Relaxed point defects in DyAl3C3 (P63/mmc)

Each is one defect in a periodic cell, named by the atoms that it adds and removes. Nearby atoms may have rearranged, and its site needn't be the most stable one. Unless it was free, the lattice is the bulk crystal's, which may come from another functional.

One interstitial C atom (Al54C55Dy18, charge -2), loosely relaxed in r2SCAN:
127
Lattice="10.2571 0 0 5.1285 8.8829 0 0 0 17.2674" pbc="T T T"
Dy 5.141 2.977 0.031
Dy 6.832 5.917 0.04
Dy 10.253 5.939 0.004
Dy 3.45 0 0.105
Dy 8.547 2.968 0.058
Dy 11.992 3.088 0.206
C 6.838 1.977 1.64
C 5.142 4.936 1.612
C 8.539 4.941 1.704
C 6.845 7.887 1.741
C 10.256 7.905 1.722
C 13.69 7.911 1.705
C 3.441 1.998 1.78
C 10.241 2.008 1.793
C 11.973 4.967 1.802
Al 1.71 0.998 2.319
Al 5.185 1.018 2.336
Al 8.522 1.005 2.323
Al 6.81 3.948 2.348
Al 5.128 6.876 2.322
Al 8.558 6.898 2.337
Al 11.988 6.946 2.315
Al 3.509 4.01 2.362
Al 10.225 3.993 2.358
Al 3.424 1.985 4.135
Al 10.261 1.987 4.119
Al 11.974 4.952 4.119
Al 6.842 7.908 4.153
Al 10.263 7.905 4.188
Al 13.685 7.907 4.195
C 1.716 0.999 4.335
C 5.137 0.996 4.342
C 8.559 0.996 4.34
C 6.845 3.955 4.349
Al 8.549 4.942 4.265
C 5.138 6.921 4.335
C 8.554 6.92 4.342
C 11.977 6.929 4.335
Al 6.848 1.974 4.403
C 3.429 3.963 4.351
C 10.265 3.965 4.353
Al 5.135 4.947 4.499
Al 1.713 0.995 6.32
Al 5.094 0.976 6.32
Al 8.591 0.979 6.323
Al 3.374 3.922 6.325
Al 6.873 3.949 6.339
Al 10.277 3.942 6.329
Al 8.549 6.923 6.326
Al 11.966 6.904 6.314
Al 5.139 6.964 6.322
C 6.849 1.972 7.018
C 5.135 4.944 6.975
C 3.415 1.973 7.105
C 10.267 1.974 7.12
C 8.556 4.937 7.086
C 11.969 4.932 7.115
C 6.842 7.903 7.106
C 10.257 7.897 7.094
C 13.689 7.902 7.092
Dy 5.109 2.94 8.625
Dy 8.544 2.94 8.637
Dy 3.411 5.909 8.613
Dy 6.827 5.907 8.627
Dy 10.26 5.915 8.644
Dy 5.13 8.876 8.638
Dy 8.543 8.878 8.646
Dy 11.958 8.868 8.609
Dy 1.713 2.951 8.656
C 5.12 0.988 10.25
C 6.825 3.93 10.162
C 11.967 6.905 10.166
C 1.711 0.965 10.254
C 3.42 3.926 10.296
C 5.109 6.878 10.344
C 8.56 6.885 10.335
C 8.534 0.979 10.366
C 10.258 3.939 10.37
Al 6.837 7.895 10.932
Al 3.405 1.939 10.996
Al 10.294 1.933 10.958
Al 6.782 2.012 10.972
Al 5.154 4.849 10.961
Al 8.478 4.877 10.959
Al 12 4.991 10.969
Al 10.327 7.907 10.965
Al 13.605 7.854 10.953
Al 8.521 0.97 12.735
Al 10.265 3.951 12.713
Al 5.1 6.864 12.693
Al 8.573 6.875 12.707
C 10.231 1.97 12.949
Al 3.401 3.94 12.924
C 6.836 7.782 12.888
C 3.383 1.949 13.017
C 6.823 1.966 12.968
C 5.119 4.903 12.957
C 8.552 4.911 12.961
C 11.957 4.935 12.968
C 10.253 7.882 12.96
C 13.673 7.882 12.957
Al 1.674 0.892 13.084
Al 5.117 0.974 13.052
Al 6.838 3.941 13.241
Al 11.966 6.908 13.251
Al 6.789 7.542 14.839
Al 10.03 2.1 14.903
Al 6.865 1.928 14.974
Al 3.548 2.119 15.004
Al 11.956 4.868 14.982
Al 5.078 4.97 14.966
Al 8.615 4.959 14.966
Al 10.177 7.902 14.967
Al 13.765 7.93 14.953
C 1.408 0.639 15.123
C 6.85 3.957 15.528
C 11.963 6.926 15.538
C 5.14 0.996 15.627
C 8.551 1.014 15.724
C 3.44 4.012 15.68
C 5.129 6.856 15.717
C 8.547 6.917 15.72
C 10.271 3.949 15.757
C 1.949 1.325 16.113
Dy 0.054 0.021 17.25
Dy 6.874 0.009 17.263
Dy 3.447 5.963 17.26

One interstitial C atom (Al54C55Dy18, charge +1, atomic moments summing to 0.6 μB), loosely relaxed in r2SCAN:
127
Lattice="10.2571 0 0 5.1285 8.8829 0 0 0 17.2674" pbc="T T T"
Dy 0.022 0.008 0.031
Dy 5.14 2.988 0.047
Dy 6.837 5.925 0.043
Dy 10.256 5.964 0.005
Dy 3.438 0.006 0.077
Dy 8.545 2.979 0.062
Dy 11.974 3.135 0.247
C 5.147 4.97 1.597
C 8.542 4.971 1.594
C 6.844 7.919 1.634
C 10.254 7.927 1.576
C 13.684 7.931 1.591
C 3.436 2.011 1.721
C 6.845 1.996 1.721
C 10.246 2.018 1.746
C 11.967 5.008 1.812
Al 1.709 0.99 2.342
Al 5.141 0.968 2.343
Al 8.557 0.969 2.339
Al 3.516 4.019 2.382
Al 6.843 4.026 2.366
Al 10.173 4.017 2.385
Al 5.119 6.916 2.354
Al 8.569 6.911 2.362
Al 11.971 7.004 2.353
Al 11.972 4.97 4.109
Al 3.425 1.998 4.202
Al 6.846 1.994 4.159
Al 10.261 2.001 4.187
C 1.717 1.011 4.341
C 5.136 1.01 4.341
C 8.557 1.011 4.342
C 5.138 6.933 4.349
Al 6.845 7.919 4.325
C 3.427 3.976 4.358
C 6.848 3.967 4.354
C 10.266 3.977 4.361
C 8.556 6.932 4.354
C 11.975 6.944 4.353
Al 13.682 7.922 4.438
Al 5.139 4.953 4.514
Al 8.553 4.953 4.518
Al 10.264 7.919 4.495
Al 1.712 1.02 6.33
Al 5.131 1.044 6.328
Al 8.552 1.034 6.325
Al 3.372 3.936 6.339
Al 6.843 3.899 6.341
Al 10.314 3.933 6.34
Al 5.146 6.941 6.343
Al 8.531 6.936 6.349
Al 11.979 6.863 6.337
C 5.131 4.938 6.986
C 8.555 4.936 6.989
C 10.262 7.905 6.996
C 13.685 7.903 7.021
C 3.418 1.982 7.108
C 6.844 1.98 7.114
C 10.268 1.98 7.113
C 11.974 4.926 7.144
C 6.842 7.91 7.068
Dy 5.123 2.941 8.64
Dy 8.547 2.942 8.638
Dy 3.42 5.91 8.636
Dy 6.835 5.894 8.62
Dy 10.25 5.906 8.643
Dy 8.548 8.877 8.637
Dy 11.962 8.878 8.611
Dy 15.378 8.877 8.633
Dy 1.708 2.949 8.666
C 11.961 6.901 10.146
C 1.71 0.943 10.241
C 6.835 3.927 10.165
C 5.124 0.973 10.305
C 8.543 0.971 10.315
C 5.107 6.868 10.318
C 8.564 6.868 10.312
C 3.415 3.922 10.364
C 10.257 3.926 10.368
Al 5.18 4.854 10.95
Al 8.487 4.861 10.949
Al 6.835 7.868 10.906
Al 10.324 7.871 10.948
Al 13.6 7.867 10.943
Al 3.388 1.915 10.969
Al 10.287 1.91 10.961
Al 6.829 2.002 10.959
Al 11.967 4.999 10.961
Al 3.4 3.931 12.728
Al 10.271 3.93 12.712
Al 5.091 6.852 12.659
Al 8.574 6.856 12.681
Al 5.124 0.962 12.846
Al 8.535 0.956 12.811
C 6.83 7.753 12.856
C 10.249 7.87 12.947
C 13.668 7.867 12.945
Al 1.712 0.858 13.011
C 3.393 1.94 12.987
C 10.267 1.933 12.974
C 6.831 1.952 12.959
C 5.114 4.892 12.951
C 8.552 4.89 12.952
C 11.96 4.922 12.963
Al 6.832 3.928 13.179
Al 11.96 6.893 13.215
Al 6.8 7.466 14.795
Al 3.57 2.148 14.95
Al 10.07 2.126 14.924
Al 8.598 4.94 14.948
Al 10.176 7.923 14.943
Al 13.753 7.909 14.939
Al 6.836 1.927 14.958
Al 5.063 4.946 14.954
Al 11.977 4.86 14.965
C 1.64 0.461 15.204
C 6.843 3.935 15.578
C 11.961 6.921 15.564
C 5.107 1.002 15.71
C 8.565 0.997 15.717
C 5.117 6.844 15.736
C 8.544 6.88 15.727
C 3.438 3.987 15.763
C 10.259 3.963 15.777
C 1.753 1.451 16.01
Dy 6.852 0 17.254
Dy 13.691 5.966 17.261

One interstitial C atom (Al54C55Dy18, charge +3, atomic moments summing to 0.5 μB), loosely relaxed in r2SCAN:
127
Lattice="10.2571 0 0 5.1285 8.8829 0 0 0 17.2674" pbc="T T T"
Dy 6.837 0.002 0
Dy 5.132 2.961 0.027
Dy 13.676 5.926 0.001
C 10.268 1.515 1.59
C 3.438 1.985 1.607
C 6.827 1.981 1.59
C 5.129 4.923 1.582
C 8.536 4.928 1.573
C 11.972 4.928 1.591
C 10.255 7.904 1.597
C 6.451 8.132 1.582
C 14.063 8.12 1.559
C 15.38 8.875 1.703
Al 5.131 1.002 2.363
Al 1.85 1.069 2.395
Al 8.411 1.073 2.399
Al 3.432 3.945 2.363
Al 6.828 3.944 2.364
Al 10.257 4.16 2.407
Al 5.134 6.745 2.401
Al 8.72 6.81 2.404
Al 11.808 6.818 2.398
C 10.262 3.954 4.337
C 8.551 6.915 4.337
C 11.977 6.918 4.337
C 1.735 1.004 4.354
C 5.135 0.998 4.36
C 8.537 1.003 4.355
C 3.43 3.952 4.36
C 6.838 3.95 4.36
C 5.135 6.894 4.355
Al 3.442 1.989 4.461
Al 6.824 1.988 4.5
Al 10.262 1.966 4.466
Al 5.132 4.918 4.515
Al 8.53 4.927 4.546
Al 11.991 4.93 4.524
Al 6.832 7.907 4.476
Al 10.262 7.921 4.515
Al 13.69 7.906 4.493
Al 1.728 1 6.346
Al 8.543 0.999 6.348
Al 10.265 3.941 6.348
Al 5.134 6.903 6.348
Al 8.545 6.923 6.348
Al 11.975 6.918 6.347
Al 5.126 1.003 6.364
Al 3.428 3.938 6.364
Al 6.831 3.943 6.366
C 3.426 1.979 7.033
C 6.836 1.98 7.013
C 10.261 1.982 6.974
C 5.131 4.931 7.005
C 8.554 4.939 6.963
C 11.965 4.939 6.969
C 6.845 7.897 6.97
C 10.259 7.894 6.973
C 13.677 7.897 6.962
Dy 0.003 0.005 8.627
Dy 10.264 5.93 8.649
Dy 3.411 0.012 8.657
Dy 6.854 0.01 8.656
Dy 1.713 2.952 8.655
Dy 5.134 2.965 8.688
Dy 8.557 2.95 8.651
Dy 3.432 5.936 8.655
Dy 6.831 5.938 8.651
C 1.697 0.979 10.143
C 8.548 0.979 10.145
C 5.122 6.912 10.146
C 5.125 0.98 10.241
C 3.413 3.948 10.241
C 6.835 3.946 10.24
C 10.251 3.943 10.274
C 8.539 6.905 10.268
C 11.965 6.907 10.255
Al 10.254 1.914 10.941
Al 3.378 1.951 10.95
Al 6.872 1.952 10.949
Al 8.526 4.923 10.923
Al 11.979 4.929 10.924
Al 5.127 4.975 10.949
Al 6.787 7.923 10.94
Al 10.257 7.907 10.925
Al 13.715 7.919 10.94
Al 10.252 3.952 12.741
Al 8.549 6.902 12.75
Al 11.955 6.902 12.776
Al 5.123 0.985 12.85
C 3.418 1.972 12.929
C 6.825 1.972 12.93
C 10.25 1.978 12.908
Al 3.415 3.944 12.85
Al 6.831 3.944 12.859
C 5.121 4.923 12.931
C 8.541 4.93 12.923
C 11.959 4.929 12.922
C 6.839 7.887 12.907
C 10.249 7.89 12.922
C 13.661 7.886 12.907
Al 8.539 0.985 13.144
Al 5.123 6.903 13.139
Al 1.708 0.986 13.154
Al 3.474 2.005 14.929
Al 6.777 2 14.931
Al 10.25 2.125 14.863
Al 5.122 4.87 14.932
Al 8.548 4.935 14.918
Al 11.963 4.932 14.92
Al 6.963 7.814 14.863
Al 13.548 7.821 14.869
Al 10.253 7.896 14.92
C 1.734 1.001 15.461
C 8.518 1.002 15.464
C 5.126 6.877 15.468
C 5.121 0.98 15.696
C 3.408 3.945 15.698
C 6.84 3.949 15.696
C 10.255 3.958 15.71
C 8.556 6.902 15.704
C 11.949 6.899 15.689
Dy 0.004 0.007 16.698
Dy 3.437 0.006 17.244
Dy 1.726 2.973 17.238
Dy 8.529 2.968 17.244
Dy 10.266 5.932 17.202
Dy 6.837 5.911 17.251

One interstitial C atom (Al54C55Dy18, charge -1, atomic moments summing to 0.6 μB), loosely relaxed in r2SCAN:
127
Lattice="10.2571 0 0 5.1285 8.8829 0 0 0 17.2674" pbc="T T T"
Dy 5.152 2.984 0.036
Dy 6.837 5.922 0.041
Dy 3.463 0.005 0.108
Dy 8.552 2.968 0.06
Dy 11.994 3.089 0.206
C 6.844 1.984 1.628
C 5.145 4.945 1.601
C 8.539 4.944 1.685
C 6.848 7.89 1.719
C 10.258 7.91 1.709
C 13.689 7.915 1.692
C 3.451 2.004 1.761
C 10.242 2.011 1.77
C 11.974 4.97 1.795
Al 1.712 0.996 2.322
Al 5.191 1.02 2.344
Al 8.525 1.007 2.329
Al 5.133 6.881 2.329
Al 8.557 6.897 2.343
Al 11.985 6.95 2.321
Al 3.511 4.014 2.366
Al 6.813 3.953 2.356
Al 10.221 3.994 2.362
Al 10.263 1.99 4.143
Al 11.975 4.954 4.129
Al 3.426 1.988 4.154
Al 6.844 7.91 4.187
Al 10.265 7.908 4.216
Al 13.688 7.91 4.208
C 1.718 1.002 4.334
C 5.139 1 4.343
C 8.561 0.999 4.34
Al 8.551 4.946 4.295
C 5.14 6.922 4.336
C 8.556 6.923 4.345
C 11.979 6.931 4.335
Al 6.851 1.979 4.422
C 3.43 3.966 4.351
C 6.846 3.959 4.351
C 10.266 3.967 4.355
Al 5.136 4.949 4.52
Al 1.713 0.998 6.323
Al 5.097 0.978 6.322
Al 8.592 0.979 6.323
Al 3.372 3.922 6.325
Al 10.28 3.94 6.333
Al 6.874 3.951 6.342
Al 8.548 6.926 6.33
Al 11.969 6.902 6.313
Al 5.139 6.965 6.324
C 6.849 1.973 7.013
C 5.133 4.944 6.969
C 3.416 1.974 7.099
C 10.267 1.973 7.117
C 8.559 4.939 7.078
C 11.97 4.932 7.113
C 6.84 7.905 7.099
C 10.26 7.897 7.086
C 13.689 7.901 7.087
Dy 5.111 2.939 8.625
Dy 8.544 2.943 8.637
Dy 6.828 5.907 8.625
Dy 10.261 5.916 8.644
Dy 13.666 5.913 8.615
Dy 5.129 8.876 8.639
Dy 8.543 8.878 8.644
Dy 11.959 8.869 8.609
Dy 1.712 2.948 8.655
C 1.709 0.962 10.249
C 6.825 3.929 10.165
C 11.966 6.906 10.172
C 5.118 0.986 10.256
C 3.416 3.922 10.317
C 5.109 6.877 10.345
C 8.558 6.883 10.337
C 8.534 0.978 10.368
C 10.257 3.935 10.368
Al 6.836 7.896 10.931
Al 3.4 1.927 10.995
Al 10.295 1.931 10.959
Al 6.781 2.01 10.969
Al 5.157 4.85 10.957
Al 8.48 4.873 10.956
Al 11.991 4.994 10.967
Al 10.324 7.903 10.963
Al 13.605 7.854 10.95
Al 8.518 0.968 12.719
Al 10.263 3.949 12.707
Al 5.098 6.863 12.678
Al 8.571 6.874 12.691
C 10.226 1.968 12.949
Al 3.399 3.935 12.864
C 6.833 7.78 12.886
Al 5.115 0.972 13.021
C 3.381 1.946 13.018
C 6.82 1.964 12.966
C 5.116 4.901 12.957
C 8.549 4.909 12.959
C 11.956 4.932 12.967
C 10.252 7.879 12.96
C 13.672 7.88 12.957
Al 1.67 0.891 13.085
Al 6.835 3.939 13.222
Al 11.965 6.904 13.23
Al 6.787 7.536 14.831
Al 10.018 2.099 14.896
Al 13.761 7.93 14.949
Al 6.86 1.931 14.969
Al 3.55 2.12 15
Al 11.964 4.864 14.974
Al 5.075 4.962 14.962
Al 8.611 4.957 14.958
Al 10.181 7.903 14.962
C 1.393 0.636 15.121
C 6.853 3.954 15.548
C 5.139 0.994 15.649
C 11.961 6.918 15.563
C 8.544 1.01 15.741
C 3.439 4.005 15.709
C 5.131 6.851 15.738
C 8.539 6.912 15.728
C 10.271 3.944 15.759
C 1.938 1.305 16.12
Dy 0.057 0.027 17.253
Dy 6.874 0.008 17.257
Dy 10.249 5.941 17.265
Dy 3.447 5.964 17.256

One interstitial Dy atom (Al54C54Dy19, charge +3), loosely relaxed in r2SCAN:
127
Lattice="10.2571 0 0 5.1285 8.8829 0 0 0 17.2674" pbc="T T T"
Dy 10.255 5.923 0.049
C 3.514 2.031 1.439
C 6.749 2.033 1.445
C 5.134 4.831 1.446
C 10.265 1.978 1.513
C 6.845 7.906 1.515
C 13.681 7.904 1.524
C 8.525 4.923 1.707
C 11.995 4.923 1.701
C 10.26 7.927 1.698
Al 5.131 1.074 2.296
Al 2.034 1.173 2.258
Al 8.227 1.16 2.257
Al 3.495 3.91 2.296
Al 6.772 3.912 2.298
Al 10.262 3.868 2.311
Al 5.122 6.548 2.258
Al 8.481 6.957 2.311
Al 12.039 6.953 2.309
Dy 0.009 0.008 3.096
Al 8.548 4.938 4.039
Al 11.975 4.938 4.047
Al 10.262 7.905 4.049
C 1.728 1.001 4.303
C 5.134 0.989 4.313
C 8.541 0.998 4.306
C 3.421 3.956 4.313
C 6.848 3.956 4.315
C 10.263 4.011 4.324
C 5.134 6.902 4.306
C 8.602 6.887 4.325
C 11.925 6.888 4.325
Al 3.463 2.001 4.624
Al 6.802 2 4.616
Al 5.131 4.894 4.613
Al 13.539 7.82 4.744
Al 10.26 2.145 4.753
Al 6.984 7.816 4.75
Al 5.132 0.881 6.325
Al 3.326 4.007 6.324
Al 6.935 4.005 6.325
Al 10.26 4.119 6.338
Al 8.695 6.83 6.338
Al 11.832 6.833 6.337
Al 1.729 0.999 6.37
Al 8.536 0.999 6.368
Al 5.131 6.895 6.367
C 3.421 1.976 6.902
C 6.841 1.973 6.91
C 10.259 2.002 6.873
C 5.127 4.939 6.912
C 6.863 7.883 6.873
C 13.653 7.883 6.874
C 8.573 4.953 7.142
C 11.945 4.956 7.139
C 10.262 7.869 7.137
Dy 5.134 2.966 8.59
Dy 0.005 0.005 8.688
Dy 8.559 2.987 8.664
Dy 11.968 2.984 8.668
Dy 6.863 5.922 8.66
Dy 10.266 5.931 8.739
Dy 13.667 5.918 8.656
Dy 8.567 8.879 8.666
Dy 11.957 8.882 8.657
C 5.121 0.997 10.131
C 3.425 3.935 10.131
C 6.822 3.937 10.13
C 1.699 0.98 10.171
C 8.55 0.979 10.182
C 5.122 6.914 10.188
C 10.254 3.924 10.28
C 8.526 6.917 10.293
C 11.976 6.914 10.305
Al 10.256 1.942 10.945
Al 3.439 1.985 10.944
Al 6.809 1.987 10.941
Al 5.126 4.902 10.939
Al 6.808 7.913 10.942
Al 13.698 7.91 10.939
Al 10.252 7.959 10.949
Al 8.496 4.9 10.95
Al 12.015 4.897 10.951
Al 10.252 3.945 12.806
Al 8.543 6.905 12.775
Al 11.96 6.905 12.758
C 3.412 1.968 12.919
C 6.83 1.969 12.918
C 10.249 1.967 12.927
C 5.121 4.927 12.917
C 8.542 4.931 12.923
C 11.958 4.931 12.923
C 6.829 7.89 12.925
C 10.25 7.888 12.921
C 13.67 7.89 12.924
Al 1.705 0.983 13.006
Al 8.54 0.983 12.976
Al 5.122 6.903 12.96
Al 5.123 0.978 13.131
Al 3.409 3.946 13.128
Al 6.837 3.947 13.126
Al 3.39 1.958 14.913
Al 6.864 1.957 14.91
Al 10.249 2.005 14.912
Al 5.125 4.967 14.909
Al 8.6 4.968 14.911
Al 11.902 4.971 14.909
Al 10.254 7.818 14.906
Al 6.863 7.87 14.909
Al 13.644 7.874 14.906
C 5.125 0.965 15.52
C 3.398 3.956 15.522
C 6.849 3.956 15.522
C 1.705 0.983 15.594
C 8.54 0.984 15.606
C 5.123 6.901 15.613
C 10.25 3.965 15.68
C 8.56 6.894 15.688
C 11.946 6.896 15.694
Dy 0.001 0 17.162
Dy 5.134 2.965 17.153
Dy 8.556 2.975 17.195
Dy 11.963 2.978 17.195
Dy 6.855 5.925 17.192
Dy 13.658 5.92 17.184
Dy 8.562 8.871 17.192
Dy 11.954 8.872 17.183

One interstitial Al atom (Al55C54Dy18, charge +3), loosely relaxed in r2SCAN:
127
Lattice="10.2571 0 0 5.1285 8.8829 0 0 0 17.2674" pbc="T T T"
Dy 5.127 8.88 0.02
Dy 10.255 5.921 0.067
C 3.466 2.003 1.499
C 6.797 2.006 1.502
C 5.135 4.885 1.504
C 10.265 1.914 1.611
C 6.79 7.937 1.61
C 13.733 7.934 1.605
C 8.534 4.928 1.712
C 11.99 4.927 1.701
C 10.261 7.923 1.695
Al 1.895 1.096 2.258
Al 5.131 1.059 2.308
Al 8.37 1.1 2.256
Al 3.481 3.916 2.308
Al 6.786 3.919 2.306
Al 10.264 3.867 2.33
Al 5.135 6.702 2.255
Al 8.481 6.958 2.331
Al 12.04 6.953 2.33
Al 0.005 0.005 3.299
Al 8.552 4.94 4.062
Al 11.973 4.939 4.077
Al 10.261 7.903 4.084
C 1.623 0.939 4.277
C 8.648 0.939 4.275
C 5.134 0.988 4.307
C 3.42 3.956 4.308
C 6.852 3.958 4.307
C 10.263 4.002 4.331
C 8.594 6.892 4.331
C 11.934 6.893 4.331
C 5.134 7.023 4.275
Al 6.838 1.979 4.542
Al 5.132 4.934 4.535
Al 3.424 1.978 4.554
Al 10.261 2.12 4.712
Al 6.964 7.829 4.71
Al 13.56 7.83 4.709
Al 5.131 0.9 6.307
Al 3.343 3.996 6.306
Al 6.919 3.996 6.307
Al 10.259 4.101 6.339
Al 8.678 6.838 6.34
Al 11.846 6.841 6.339
Al 1.708 0.987 6.362
Al 8.555 0.989 6.36
Al 5.133 6.915 6.359
C 3.407 1.967 6.868
C 6.853 1.964 6.874
C 10.257 2.002 6.875
C 5.128 4.953 6.881
C 6.863 7.881 6.876
C 13.653 7.882 6.874
C 8.569 4.95 7.133
C 11.949 4.953 7.127
C 10.262 7.874 7.124
Dy 5.139 2.967 8.601
Dy 13.668 5.917 8.65
Dy 0.004 0.006 8.7
Dy 6.828 0.001 8.653
Dy 8.557 2.986 8.661
Dy 11.965 2.985 8.665
Dy 6.864 5.918 8.658
Dy 10.266 5.93 8.735
Dy 8.567 8.876 8.663
C 5.121 0.996 10.138
C 3.425 3.934 10.138
C 6.821 3.935 10.142
C 1.699 0.981 10.165
C 8.548 0.978 10.184
C 5.122 6.913 10.193
C 10.253 3.923 10.291
C 8.525 6.916 10.3
C 11.977 6.915 10.31
Al 6.815 1.981 10.948
Al 5.125 4.908 10.946
Al 10.258 1.935 10.955
Al 3.43 1.979 10.952
Al 8.499 4.904 10.957
Al 12.011 4.9 10.955
Al 6.806 7.918 10.953
Al 13.699 7.912 10.95
Al 10.252 7.953 10.955
Al 10.252 3.941 12.812
Al 8.54 6.907 12.792
Al 11.963 6.906 12.774
C 3.413 1.968 12.937
C 6.829 1.969 12.936
C 10.249 1.965 12.943
C 5.121 4.926 12.935
C 8.541 4.93 12.941
C 11.959 4.93 12.94
C 6.829 7.891 12.942
C 10.25 7.889 12.939
C 13.67 7.89 12.943
Al 8.541 0.982 13.017
Al 5.123 6.904 12.989
Al 1.704 0.983 13.066
Al 5.123 0.979 13.131
Al 3.41 3.944 13.125
Al 6.836 3.945 13.121
Al 3.4 1.963 14.94
Al 6.854 1.959 14.938
Al 10.248 1.995 14.939
Al 5.124 4.958 14.935
Al 8.597 4.965 14.936
Al 11.908 4.969 14.934
Al 10.256 7.825 14.932
Al 6.852 7.873 14.937
Al 13.654 7.879 14.937
C 1.705 0.984 15.598
C 5.124 0.969 15.562
C 8.54 0.987 15.623
C 3.402 3.954 15.566
C 6.846 3.954 15.57
C 5.126 6.9 15.636
C 10.252 3.956 15.713
C 8.553 6.898 15.719
C 11.953 6.899 15.724
Dy 5.131 2.962 17.209
Dy 8.544 2.971 17.209
Dy 11.972 2.974 17.216
Dy 6.844 5.918 17.208
Dy 13.67 5.921 17.215
Dy 8.561 8.881 17.218
Dy 11.959 8.88 17.218

C in place of one Dy atom (Al54C55Dy17, charge +1), loosely relaxed in r2SCAN:
126
Lattice="10.2571 0 0 5.1285 8.8829 0 0 0 17.2674" pbc="T T T"
C 9.703 0.961 0.007
Dy 13.71 5.991 0.038
Dy 6.763 6.05 -0.001
Dy 5.108 2.979 0.095
Dy 11.96 8.868 0.071
C 10.201 1.481 1.14
C 8.569 4.93 1.533
C 11.917 4.903 1.519
C 10.254 7.868 1.512
C 3.349 1.956 1.65
C 5.112 4.95 1.648
C 6.848 1.969 1.693
C 6.916 7.795 1.793
C 13.57 7.789 1.831
Al 1.661 0.857 2.25
Al 5.088 0.891 2.323
Al 8.521 0.864 2.297
Al 3.323 3.979 2.326
Al 6.874 4.01 2.338
Al 8.625 6.871 2.346
Al 5.116 6.956 2.296
Al 10.247 4.288 2.415
Al 11.873 6.847 2.36
Al 3.386 1.964 4.146
Al 6.832 1.972 4.105
Al 13.647 7.846 4.088
Al 6.847 7.851 4.08
Al 5.114 4.942 4.202
C 1.676 0.973 4.267
C 5.115 0.985 4.309
C 8.544 0.975 4.29
C 3.412 3.939 4.311
C 6.827 3.946 4.321
C 10.247 3.938 4.319
C 5.123 6.904 4.323
C 8.566 6.894 4.35
C 11.933 6.887 4.352
Al 10.239 1.952 4.595
Al 8.519 4.932 4.585
Al 11.976 4.927 4.609
Al 10.251 7.893 4.557
Al 1.763 0.928 6.291
Al 8.474 0.934 6.302
Al 5.131 1.05 6.316
Al 3.486 3.898 6.312
Al 6.774 3.898 6.323
Al 10.25 3.942 6.344
Al 5.126 6.918 6.302
Al 8.492 6.946 6.333
Al 12.016 6.948 6.331
C 10.25 1.959 6.894
C 8.533 4.919 6.932
C 11.981 4.924 6.902
C 10.261 7.917 6.96
C 3.434 1.966 7.076
C 6.829 1.968 7.111
C 5.132 4.913 7.079
C 6.837 7.897 7.117
C 13.67 7.903 7.111
Dy 1.722 2.953 8.612
Dy 8.552 2.953 8.631
Dy 3.425 5.918 8.629
Dy 6.838 5.927 8.637
Dy 10.26 5.93 8.61
Dy 5.133 8.875 8.629
Dy 8.551 8.872 8.638
Dy 11.965 8.867 8.649
Dy 5.122 2.96 8.659
C 1.708 0.995 10.156
C 10.269 3.952 10.155
C 5.13 6.908 10.151
C 8.567 6.894 10.198
C 11.968 6.891 10.193
C 3.401 3.954 10.31
C 6.861 3.952 10.337
C 5.133 0.969 10.367
C 8.567 0.985 10.376
Al 3.361 1.949 10.934
Al 6.85 1.975 10.923
Al 5.125 5.002 10.934
Al 8.626 4.959 10.944
Al 10.341 2.01 10.963
Al 11.913 4.961 10.95
Al 10.272 7.814 10.955
Al 13.702 7.82 10.975
Al 6.828 7.906 10.965
Al 5.133 0.974 12.656
Al 8.577 0.99 12.67
Al 3.426 3.949 12.703
Al 6.857 3.969 12.678
C 3.458 1.989 12.914
C 6.854 1.975 12.948
C 5.135 4.908 12.917
C 8.557 4.94 12.946
C 6.848 7.894 12.944
C 10.272 1.966 12.978
C 11.977 4.943 12.958
Al 8.551 6.923 13.04
C 10.271 7.895 12.957
C 13.708 7.915 13.002
Al 11.995 6.931 13.116
Al 1.77 0.985 13.175
Al 10.264 3.949 13.164
Al 5.165 6.876 13.188
Al 6.548 2.154 14.849
Al 3.521 2.024 14.905
Al 5.123 4.846 14.92
Al 8.478 4.941 14.929
Al 12.072 4.923 14.944
Al 10.278 7.992 14.942
Al 10.38 1.93 14.971
Al 6.811 7.926 14.971
Al 13.816 7.87 15.019
C 1.858 1.025 15.439
C 5.18 6.788 15.472
C 10.258 3.934 15.572
C 8.545 6.93 15.632
C 12.02 6.959 15.622
C 5.185 1.015 15.749
C 6.833 3.925 15.734
C 3.445 3.935 15.756
C 9.011 0.783 16.139
Dy 3.341 0.007 17.233
Dy 1.727 2.963 17.193
Dy 10.257 5.946 17.172
Dy 8.468 3.105 17.263
